Relaxed structures: Fd-3m La2Hf2O7(110) on I4/mmm Ba2ZrS4(110)

2 cells of La2Hf2O7(110) on 3 of Ba2ZrS4(110), with [1-12] along [3-3-1]; the film is strained by +3.8% and −2.0% in the plane and −0.4% along its normal. The learned potential PET-MAD placed the film on the substrate, for up to three pairs of terminations. DFT then relaxed up to 6 Å on each side of the interface, with the rest of the substrate held and the rest of the film rigid, and the same atoms of each slab alone.

The strained slab of Fd-3m La2Hf2O7(110) alone (40 Hf, 40 La and 140 O atoms), relaxed in r2SCAN+rVV10:
220
Lattice="-10.5185 -7.8818 0 10.5185 -7.8818 0 0 0 33.6" pbc="T T F"
O 4.021 -7.809 7.148
O 3.848 -11.117 7.202
O -6.502 -7.8 7.15
O 3.848 -3.23 7.2
La 2.434 -13.038 7.371
La 2.431 -5.148 7.369
Hf -7.733 -9.322 7.495
Hf 2.786 -9.327 7.494
O 1.245 -10.934 7.672
O -9.217 -7.851 7.697
O 1.303 -7.854 7.698
O 1.245 -3.048 7.673
O 0.749 -13.272 9.098
La -5.273 -7.384 9.109
La 5.243 -7.386 9.105
O 0.744 -5.388 9.093
O 3.762 -5.402 9.148
La -5.24 -11.341 9.189
La 5.279 -11.341 9.19
O -6.754 -5.403 9.151
O -3.78 -5.411 9.226
O 6.736 -5.411 9.226
Hf 0.219 -15.328 9.341
O -7.117 -9.355 9.319
O -4.083 -9.358 9.253
O 3.401 -9.357 9.319
O 6.435 -9.357 9.254
Hf 0.22 -7.447 9.34
Hf 0.171 -11.216 9.373
O -0.61 -9.332 9.4
Hf 0.169 -3.334 9.373
O -0.612 -1.45 9.401
O -1.338 -11.721 10.618
O -1.318 -6.961 10.603
O 9.199 -6.96 10.602
O -1.338 -3.839 10.621
Hf -2.704 -13.297 10.949
O 1.395 -11.006 10.865
La -2.598 -9.313 10.929
La 7.919 -9.311 10.93
O -9.111 -7.673 10.861
O 1.409 -7.672 10.86
Hf -2.703 -5.416 10.95
O 1.395 -3.124 10.864
La 2.765 -13.303 11.206
La 2.767 -5.422 11.206
Hf -7.783 -9.346 11.255
Hf 2.736 -9.346 11.254
O -3.888 -11.662 11.475
O 3.978 -10.954 11.473
O -6.537 -7.742 11.472
O 3.982 -7.741 11.471
O -3.864 -7.049 11.49
O 6.655 -7.049 11.491
O -3.888 -3.782 11.476
O 3.978 -3.073 11.473
La -0.058 -15.221 13.033
O -1.772 -13.287 12.973
O 1.289 -13.286 13.018
Hf -5.184 -11.305 13.018
La -0.059 -11.35 13.035
Hf 5.335 -11.305 13.017
O -1.294 -9.344 12.972
O 1.763 -9.345 13.03
Hf -5.183 -7.393 13.016
Hf 5.335 -7.393 13.016
La -0.059 -7.339 13.032
O -6.055 -5.409 13.005
O -1.772 -5.406 12.974
O 1.29 -5.404 13.017
O 4.463 -5.409 13.004
La -0.059 -3.468 13.034
O -1.293 -1.462 12.973
O 1.764 -1.463 13.03
O -4.444 -9.35 13.056
O 6.075 -9.35 13.056
O -3.912 -11.681 14.569
O 3.967 -10.954 14.564
O -6.554 -7.739 14.564
O 3.964 -7.739 14.564
O -3.905 -7.016 14.563
O 6.614 -7.016 14.563
O -3.912 -3.799 14.569
O 3.967 -3.072 14.564
Hf -2.601 -13.287 14.903
La 2.659 -13.288 14.9
Hf -7.86 -9.346 14.9
La -2.602 -9.347 14.9
Hf 2.659 -9.346 14.9
La 7.916 -9.347 14.9
Hf -2.601 -5.405 14.903
La 2.659 -5.406 14.9
O -1.297 -11.677 15.24
O 1.354 -10.958 15.237
O -9.168 -7.737 15.236
O 1.351 -7.737 15.236
O -1.29 -7.01 15.238
O 9.228 -7.01 15.238
O -1.297 -3.796 15.24
O 1.354 -3.076 15.237
Hf 0.029 -15.259 16.792
O 0.859 -13.286 16.794
La -5.232 -11.316 16.792
Hf 0.03 -11.315 16.792
La 5.287 -11.316 16.792
O -7.008 -9.344 16.793
O -3.942 -9.347 16.792
O -0.798 -9.347 16.792
O 3.511 -9.344 16.793
O 6.577 -9.347 16.792
La -5.23 -7.376 16.792
Hf 0.029 -7.377 16.792
La 5.289 -7.376 16.792
O -6.519 -5.406 16.792
O -3.457 -5.414 16.793
O 0.859 -5.404 16.794
O 3.999 -5.406 16.792
O 7.062 -5.414 16.793
Hf 0.03 -3.433 16.792
O -0.798 -1.465 16.792
O -1.295 -11.68 18.346
O 1.354 -10.957 18.345
O -1.293 -7.013 18.347
O 9.226 -7.013 18.347
O -1.295 -3.798 18.346
O 1.354 -3.075 18.345
O -9.171 -7.74 18.351
O 1.347 -7.74 18.351
Hf -2.6 -13.287 18.683
La 2.657 -13.288 18.682
Hf -7.86 -9.346 18.685
La -2.6 -9.347 18.682
Hf 2.658 -9.346 18.685
La 7.919 -9.347 18.682
Hf -2.6 -5.405 18.683
La 2.657 -5.406 18.682
O -3.909 -11.678 19.018
O 3.969 -10.951 19.02
O -6.556 -7.736 19.022
O 3.962 -7.736 19.022
O -3.906 -7.017 19.02
O 6.613 -7.017 19.02
O -3.909 -3.797 19.018
O 3.969 -3.069 19.02
La 0.027 -15.257 20.574
O -1.749 -13.285 20.575
O 1.317 -13.288 20.574
Hf -5.23 -11.318 20.575
La 0.03 -11.317 20.574
Hf 5.288 -11.318 20.575
O 1.803 -9.355 20.575
O -4.4 -9.345 20.576
O -1.26 -9.347 20.575
O 6.119 -9.345 20.576
Hf -5.229 -7.374 20.575
La 0.027 -7.376 20.574
Hf 5.29 -7.374 20.575
O -6.057 -5.406 20.574
O -1.749 -5.403 20.575
O 1.317 -5.406 20.574
O 4.461 -5.406 20.574
La 0.03 -3.435 20.574
O -1.26 -1.465 20.575
O 1.803 -1.473 20.575
O -3.91 -11.679 22.103
O 3.955 -10.972 22.115
O -6.557 -7.724 22.12
O 3.962 -7.724 22.12
O -3.884 -7.027 22.081
O 6.635 -7.027 22.081
O -3.91 -3.797 22.103
O 3.955 -3.09 22.115
La 2.777 -13.302 22.404
Hf -7.772 -9.346 22.374
Hf 2.747 -9.347 22.374
La 2.777 -5.42 22.404
Hf -2.68 -13.298 22.588
La -2.619 -9.305 22.601
La 7.899 -9.304 22.601
Hf -2.68 -5.416 22.588
O 1.395 -10.997 22.734
O -9.108 -7.68 22.737
O 1.41 -7.68 22.737
O 1.395 -3.115 22.734
O -1.33 -11.71 22.94
O -1.33 -3.828 22.94
O -1.31 -6.971 22.955
O 9.208 -6.971 22.955
Hf 0.162 -11.211 24.225
O -0.624 -9.331 24.2
Hf 0.162 -3.329 24.225
O -0.624 -1.449 24.2
Hf 0.213 -15.334 24.261
O -7.089 -9.361 24.278
O -4.08 -9.354 24.291
O 3.429 -9.361 24.278
O 6.438 -9.354 24.291
Hf 0.213 -7.452 24.261
O -3.751 -5.408 24.343
O 6.767 -5.408 24.343
La -5.185 -11.356 24.396
La 5.334 -11.356 24.396
O -6.753 -5.394 24.44
O 3.765 -5.394 24.44
O 0.727 -13.272 24.509
La -5.226 -7.368 24.496
La 5.292 -7.368 24.496
O 0.727 -5.39 24.509
O 1.268 -10.933 25.909
O -9.204 -7.875 25.889
O 1.314 -7.875 25.889
O 1.268 -3.051 25.909
Hf -7.712 -9.322 26.102
Hf 2.806 -9.322 26.102
La 2.455 -13.001 26.224
La 2.455 -5.12 26.224
O 3.867 -11.124 26.392
O -6.46 -7.811 26.44
O 4.058 -7.811 26.44
O 3.867 -3.242 26.392
